Relaxed structures: P6/mmm TaB2(10-11) on I-42d CuAlTe2(110)

8 cells of TaB2(10-11) on 2 of CuAlTe2(110), with [10-1-2] along [1-10]; the film is strained by +0.1% and −3.0% in the plane and +0.9% along its normal. The learned potential PET-MAD placed the film on the substrate, for up to three pairs of terminations. DFT then relaxed up to 6 Å on each side of the interface, with the rest of the substrate held and the rest of the film rigid, and the same atoms of each slab alone.

The interface (18 Al, 96 B, 18 Cu, 48 Ta and 36 Te atoms), relaxed in r2SCAN+rVV10:
216
Lattice="4.9333 6.9338 0 -9.7455 6.9338 0 0 0 44.8" pbc="T T F"
Te -0.092 2.566 7.121
Te -2.498 9.5 7.121
Te -4.996 6.087 7.463
Te 2.344 6.087 7.463
Cu -0.404 0.307 8.162
Cu -2.81 7.241 8.162
Al 1.873 3.648 8.255
Al -0.533 10.582 8.255
Cu -0.842 3.397 9.415
Cu -3.248 10.33 9.415
Te -1.187 5.999 9.636
Al -6.095 7.007 9.627
Al 1.245 7.007 9.627
Te -3.593 12.933 9.636
Te -3.499 2.682 9.652
Te -5.905 9.616 9.652
Te 0.058 2.599 11.714
Cu -4.847 3.472 11.697
Te -2.348 9.533 11.714
Cu -7.253 10.406 11.697
Te -4.896 6.05 11.786
Te 2.444 6.05 11.786
Al -2.417 6.899 11.757
Al -4.823 13.833 11.757
Te -6.083 9.503 13.836
Te 1.257 9.503 13.836
Al -1.203 3.467 13.874
Te -8.505 6.098 13.912
Te -1.166 6.098 13.912
Cu -6.076 6.934 13.874
Cu 1.264 6.934 13.874
Al -3.609 10.401 13.874
Cu 0 0 16.001
Te -0.007 2.569 16.039
Al -4.873 3.467 16.001
Al 2.467 3.467 16.001
Te -4.836 6.098 15.963
Te 2.504 6.098 15.963
Cu -2.406 6.934 16.001
Te -2.413 9.503 16.039
Cu -1.203 3.467 18.129
Te -1.21 6.036 18.091
Al -6.076 6.934 18.129
Al 1.264 6.934 18.129
Cu -3.609 10.401 18.129
Te -3.616 12.97 18.091
Te -3.633 2.631 18.167
Te -6.039 9.565 18.167
Te -2.3 9.551 20.134
Te 0.055 2.667 20.198
Te 2.523 5.983 20.229
Al 0.018 0.04 20.266
Cu -4.834 3.505 20.272
Te -4.846 6.066 20.28
Al -2.355 6.935 20.288
Cu -7.236 10.341 20.32
Cu 1.35 7.07 22.161
Al -3.581 10.423 22.214
Al -1.242 3.531 22.338
Cu -6.074 7.044 22.3
Te -3.688 2.639 22.389
Te -8.433 6.084 22.407
Te -1.023 6.157 22.454
Te -6.037 9.583 22.472
Te 0.159 2.374 24.18
Te -4.696 6.085 24.209
Te 2.584 6.346 24.372
Te -2.34 9.609 24.394
Al 2.347 3.733 24.53
Cu -2.244 6.727 24.659
Al -4.621 3.544 24.791
Cu -4.551 12.857 24.756
B -0.825 6.576 26.327
B -3.62 2.702 26.558
B -8.491 6.135 26.582
B 0.044 5.221 26.692
B -2.381 6.968 26.722
B -4.812 8.692 26.725
B -7.233 10.44 26.653
B -1.205 0.915 26.805
B -6.047 4.358 26.789
Ta 3.882 5.519 27.048
B -6.931 5.74 27.023
Ta 1.443 7.184 27.019
Ta -3.37 10.665 27.013
B 0.386 0.55 27.121
B -2.071 2.286 27.074
Ta 0.191 2.875 27.054
Ta -2.189 4.671 27.075
Ta -4.681 6.376 27.06
Ta -7.076 8.082 27.105
Ta -0.965 8.902 27.059
B -5.657 10.061 27.125
B 1.595 4.852 27.228
B -3.249 8.316 27.245
B -4.483 4.027 27.258
B 1.03 1.457 28.738
B -1.411 3.19 28.731
B -3.833 4.933 28.745
B 2.268 5.792 28.735
B -6.284 6.653 28.744
B -2.591 9.251 28.737
B -5.025 10.993 28.708
B -0.14 7.54 28.774
Ta 1.244 9.504 29.047
Ta -3.636 12.959 29.041
Ta 2.437 3.442 29.063
Ta 0.013 5.17 29.118
Ta -2.431 6.908 29.12
Ta 3.679 7.769 29.135
Ta -4.865 8.635 29.117
Ta -1.192 11.232 29.126
B 0.137 2.784 29.434
B -2.269 4.55 29.402
B 3.832 5.396 29.416
B -4.734 6.257 29.44
B 1.399 7.137 29.425
B -7.161 7.996 29.424
B -1.035 8.86 29.431
B -3.472 10.599 29.409
B 0.823 3.741 30.811
B -1.62 5.469 30.826
B -4.044 7.202 30.823
B 2.068 8.079 30.826
B -6.492 8.944 30.819
B -0.36 9.814 30.818
B -2.809 11.543 30.818
B -5.236 13.269 30.815
Ta 0.966 1.356 31.182
Ta -1.475 3.101 31.188
Ta -3.902 4.833 31.185
Ta 2.219 5.707 31.179
Ta -6.355 6.564 31.188
Ta -0.222 7.428 31.198
Ta -2.651 9.185 31.175
Ta -5.099 10.897 31.185
B 2.361 3.328 31.531
B -0.076 5.061 31.531
B -2.512 6.794 31.531
B 3.609 7.661 31.531
B -4.948 8.528 31.531
B 1.173 9.395 31.531
B -1.264 11.128 31.531
B -3.7 12.861 31.531
B -0.676 1.638 32.928
B -3.113 3.371 32.928
B 3.009 4.238 32.928
B -5.549 5.105 32.928
B 0.572 5.971 32.928
B -7.985 6.838 32.928
B -1.864 7.705 32.928
B -4.3 9.438 32.928
Ta 0.715 3.592 33.278
Ta -1.721 5.326 33.278
Ta 4.4 6.192 33.278
Ta -4.157 7.059 33.278
Ta 1.964 7.926 33.278
Ta -6.594 8.793 33.278
Ta -0.473 9.659 33.278
Ta -2.909 11.393 33.278
B 0.861 1.22 33.625
B -1.575 2.953 33.625
B -4.012 4.686 33.625
B 2.11 5.553 33.625
B -6.448 6.42 33.625
B -0.327 7.287 33.625
B -2.763 9.02 33.625
B -5.2 10.754 33.625
B 1.523 2.15 35.014
B -0.913 3.883 35.014
B -3.349 5.617 35.014
B 2.772 6.483 35.014
B -5.786 7.35 35.014
B 0.336 8.217 35.014
B -2.101 9.95 35.014
B -4.537 11.684 35.014
Ta -0.768 1.505 35.358
Ta -3.204 3.239 35.358
Ta 2.917 4.105 35.358
Ta -5.641 4.972 35.358
Ta 0.48 5.839 35.358
Ta -8.077 6.705 35.358
Ta -1.956 7.572 35.358
Ta -4.392 9.306 35.358
B 0.644 3.493 35.7
B -1.792 5.226 35.7
B 4.329 6.093 35.7
B -4.228 6.959 35.7
B 1.893 7.826 35.7
B -6.665 8.693 35.7
B -0.543 9.56 35.7
B -2.98 11.293 35.7
Ta 1.432 2.019 37.348
Ta -1.004 3.753 37.348
Ta -3.44 5.486 37.348
Ta 2.681 6.353 37.348
Ta -5.877 7.22 37.348
Ta 0.245 8.086 37.348
Ta -2.192 9.82 37.348
Ta -4.628 11.553 37.348
B 0.03 0.05 37.394
B -2.406 1.784 37.394
B -4.843 3.517 37.394
B 1.279 4.384 37.394
B -7.279 5.251 37.394
B -1.158 6.117 37.394
B -3.594 7.851 37.394
B -6.03 9.584 37.394
B -0.813 1.442 37.769
B -3.249 3.176 37.769
B 2.872 4.043 37.769
B -5.685 4.909 37.769
B 0.436 5.776 37.769
B -8.122 6.643 37.769
B -2.001 7.51 37.769
B -4.437 9.243 37.769

The strained slab of P6/mmm TaB2(10-11) alone (96 B and 48 Ta atoms), relaxed in r2SCAN+rVV10:
144
Lattice="4.9333 6.9338 0 -9.7455 6.9338 0 0 0 25.6" pbc="T T F"
B -1.183 0.879 7.248
B -3.615 2.609 7.248
B -6.054 4.343 7.245
B 0.064 5.206 7.244
B -8.494 6.073 7.244
B -2.37 6.943 7.245
B -4.808 8.679 7.247
B -7.239 10.41 7.248
B -4.461 4.002 7.526
B 1.659 4.868 7.524
B -6.9 5.735 7.524
B -0.778 6.601 7.527
B -9.336 7.469 7.522
B -3.214 8.337 7.52
B -2.024 2.272 7.571
B -5.648 10.072 7.57
Ta 0.254 2.887 7.676
Ta -2.189 4.624 7.675
Ta -4.625 6.355 7.674
Ta 1.495 7.218 7.676
Ta -7.062 8.085 7.676
Ta -0.938 8.953 7.674
Ta -3.372 10.687 7.675
Ta -5.813 12.426 7.675
B -1.385 3.17 9.325
B -3.82 4.907 9.331
B 2.302 5.774 9.332
B -6.255 6.64 9.332
B -0.134 7.507 9.332
B -8.691 8.373 9.332
B -2.57 9.24 9.331
B -5.009 10.971 9.325
Ta 0.033 5.163 9.676
Ta -2.403 6.895 9.676
Ta 3.718 7.762 9.676
Ta -4.84 8.629 9.677
Ta 1.281 9.496 9.677
Ta -7.277 10.363 9.676
Ta -1.156 11.23 9.677
Ta -3.591 12.963 9.676
B 0.18 2.791 10.001
B -2.256 4.523 10.001
B -4.692 6.258 10.002
B 1.428 7.123 10.004
B -7.13 7.99 10.004
B -1.008 8.858 10.002
B -3.445 10.591 10.001
B -5.88 12.324 10.001
B 0.85 3.734 11.393
B -1.585 5.467 11.391
B -4.021 7.2 11.393
B 2.1 8.067 11.393
B -6.458 8.934 11.393
B -0.338 9.801 11.393
B -2.773 11.535 11.391
B -5.209 13.266 11.393
Ta -1.436 3.098 11.763
Ta -3.872 4.831 11.764
Ta 2.249 5.697 11.764
Ta -6.308 6.565 11.764
Ta -0.188 7.432 11.764
Ta -8.746 8.298 11.764
Ta -2.624 9.165 11.763
Ta -5.06 10.898 11.763
B -0.044 5.054 12.107
B -2.48 6.788 12.107
B 3.641 7.655 12.107
B -4.917 8.521 12.107
B 1.204 9.388 12.107
B -7.353 10.255 12.107
B -1.232 11.121 12.107
B -3.668 12.855 12.107
B -0.645 1.631 13.504
B -3.081 3.365 13.504
B -5.517 5.098 13.504
B 0.604 5.965 13.504
B -7.954 6.832 13.504
B -1.833 7.699 13.504
B -4.269 9.432 13.504
B -6.705 11.165 13.504
Ta 0.747 3.586 13.853
Ta -1.689 5.319 13.853
Ta -4.126 7.053 13.853
Ta 1.995 7.919 13.853
Ta -6.562 8.786 13.853
Ta -0.441 9.653 13.853
Ta -2.877 11.386 13.853
Ta -5.314 13.12 13.853
B -1.544 2.946 14.201
B -3.98 4.68 14.201
B 2.141 5.547 14.201
B -6.416 6.413 14.201
B -0.295 7.28 14.201
B -8.853 8.147 14.201
B -2.732 9.014 14.201
B -5.168 10.747 14.201
B -0.881 3.877 15.59
B -3.318 5.61 15.59
B 2.804 6.477 15.59
B -5.754 7.344 15.59
B 0.367 8.21 15.59
B -8.191 9.077 15.59
B -2.069 9.944 15.59
B -4.506 11.677 15.59
Ta -0.736 1.499 15.934
Ta -3.173 3.232 15.934
Ta -5.609 4.965 15.934
Ta 0.512 5.832 15.934
Ta -8.046 6.699 15.934
Ta -1.924 7.566 15.934
Ta -4.361 9.299 15.934
Ta -6.797 11.033 15.934
B 0.676 3.486 16.276
B -1.76 5.219 16.276
B -4.197 6.953 16.276
B 1.924 7.82 16.276
B -6.633 8.686 16.276
B -0.512 9.553 16.276
B -2.948 11.287 16.276
B -5.385 13.02 16.276
Ta -0.972 3.746 17.924
Ta -3.409 5.479 17.924
Ta 2.713 6.346 17.924
Ta -5.845 7.213 17.924
Ta 0.276 8.08 17.924
Ta -8.281 8.946 17.924
Ta -2.16 9.813 17.924
Ta -4.596 11.547 17.924
B -2.375 1.777 17.97
B -4.811 3.511 17.97
B 1.31 4.377 17.97
B -7.247 5.244 17.97
B -1.126 6.111 17.97
B -9.684 6.978 17.97
B -3.563 7.844 17.97
B -5.999 9.578 17.97
B -0.781 1.436 18.345
B -3.217 3.17 18.345
B -5.654 4.903 18.345
B 0.467 5.77 18.345
B -8.09 6.636 18.345
B -1.969 7.503 18.345
B -4.405 9.236 18.345
B -6.842 10.97 18.345
